Relaxed structures from a DFT study of gaseous GeCl2(NEt2); name: dichloro(diethylamido)germanium

They can include metastable forms and fragments. An ion may have rearranged or come apart. Learned potentials proposed many of the starting structures.

The neutral form of GeCl2(NEt2) (4 C, 2 Cl, 1 Ge, 10 H and 1 N atoms, doublet), relaxed in ωB97X-D3(BJ):
18
pbc="F F F"
Ge 0.954 0.549 1.999
Cl -0.075 -0.539 3.568
Cl 3.012 -0.145 1.95
C -1.984 1.15 0.162
C -1.231 -0.171 0.309
N 0.218 -0.026 0.429
C 0.952 0.192 -0.819
C 1.301 -1.129 -1.5
H -3.062 0.971 0.022
H -1.622 1.729 -0.702
H -1.856 1.77 1.064
H -1.598 -0.717 1.192
H -1.427 -0.819 -0.562
H 0.362 0.835 -1.496
H 1.88 0.743 -0.599
H 0.397 -1.715 -1.727
H 1.946 -1.733 -0.844
H 1.834 -0.946 -2.447

The cation of GeCl2(NEt2) (4 C, 2 Cl, 1 Ge, 10 H and 1 N atoms, charge +1, singlet), relaxed in ωB97X-D3(BJ):
18
pbc="F F F"
Ge 0.993 -0.042 1.943
Cl -0.072 -0.35 3.674
Cl 3.025 0.229 2.102
C -1.981 1.169 0.186
C -1.264 -0.169 0.292
N 0.208 -0.01 0.406
C 0.979 0.18 -0.848
C 1.29 -1.141 -1.537
H -3.06 1.003 0.057
H -1.626 1.755 -0.676
H -1.835 1.769 1.098
H -1.625 -0.738 1.161
H -1.444 -0.798 -0.592
H 0.379 0.842 -1.489
H 1.905 0.726 -0.614
H 0.374 -1.703 -1.774
H 1.934 -1.774 -0.907
H 1.82 -0.95 -2.482

The anion of GeCl2(NEt2) (4 C, 2 Cl, 1 Ge, 10 H and 1 N atoms, charge -1, singlet), relaxed in ωB97X-D3(BJ):
18
pbc="F F F"
Ge 1.992 0.808 -1.128
Cl 1.082 2.763 -1.968
Cl 2.712 1.784 0.891
C 0.857 -1.786 1.093
C 0.345 -1.333 -0.284
N 0.366 0.097 -0.506
C -0.636 0.862 0.206
C -1.977 0.911 -0.533
H 0.819 -2.886 1.189
H 0.255 -1.354 1.909
H 1.896 -1.452 1.241
H -0.678 -1.733 -0.441
H 0.973 -1.81 -1.06
H -0.792 0.465 1.23
H -0.265 1.89 0.339
H -2.381 -0.103 -0.703
H -1.838 1.392 -1.513
H -2.73 1.484 0.038

The neutral form of GeCl(NEt2) (4 C, 1 Cl, 1 Ge, 10 H and 1 N atoms, singlet), relaxed in ωB97X-D3(BJ):
17
pbc="F F F"
Ge -0.883 2.355 0.146
Cl -2.154 2.325 -1.663
C 2.175 0.23 0.714
C 0.707 0.294 1.13
N -0.195 0.682 0.044
C -0.481 -0.363 -0.937
C -1.656 -1.245 -0.521
H 2.806 -0.082 1.561
H 2.519 1.218 0.37
H 2.335 -0.487 -0.106
H 0.384 -0.678 1.545
H 0.597 1.024 1.951
H 0.424 -0.976 -1.081
H -0.7 0.11 -1.904
H -1.479 -1.716 0.459
H -1.823 -2.047 -1.258
H -2.576 -0.643 -0.453

The cation of GeCl(NEt2) (4 C, 1 Cl, 1 Ge, 10 H and 1 N atoms, charge +1, doublet), relaxed in ωB97X-D3(BJ):
17
pbc="F F F"
Ge -0.413 1.932 -0.494
Cl 1.414 1.997 -1.605
C 0.96 0.934 2.067
C 0.758 -0.291 1.187
N -0.062 0.004 0.035
C -0.588 -1.082 -0.759
C -1.404 -0.583 -1.942
H 1.598 0.684 2.926
H 0.003 1.307 2.468
H 1.479 1.744 1.524
H 1.725 -0.666 0.795
H 0.305 -1.135 1.738
H -1.184 -1.731 -0.089
H 0.272 -1.7 -1.083
H -2.28 0.002 -1.612
H -1.793 -1.433 -2.521
H -0.79 0.017 -2.633

The anion of GeCl(NEt2) (4 C, 1 Cl, 1 Ge, 10 H and 1 N atoms, charge -1, doublet), relaxed in ωB97X-D3(BJ):
17
pbc="F F F"
Ge -1.154 1.981 0.5
Cl -0.7 2.294 -1.845
C 2.107 0.542 0.031
C 1.059 0.262 1.117
N -0.324 0.264 0.676
C -0.618 -0.805 -0.26
C -2.116 -1.043 -0.423
H 3.123 0.579 0.465
H 1.892 1.504 -0.462
H 2.103 -0.237 -0.749
H 1.291 -0.717 1.596
H 1.162 1.028 1.906
H -0.145 -1.742 0.11
H -0.188 -0.614 -1.265
H -2.585 -1.256 0.551
H -2.303 -1.892 -1.105
H -2.603 -0.148 -0.842
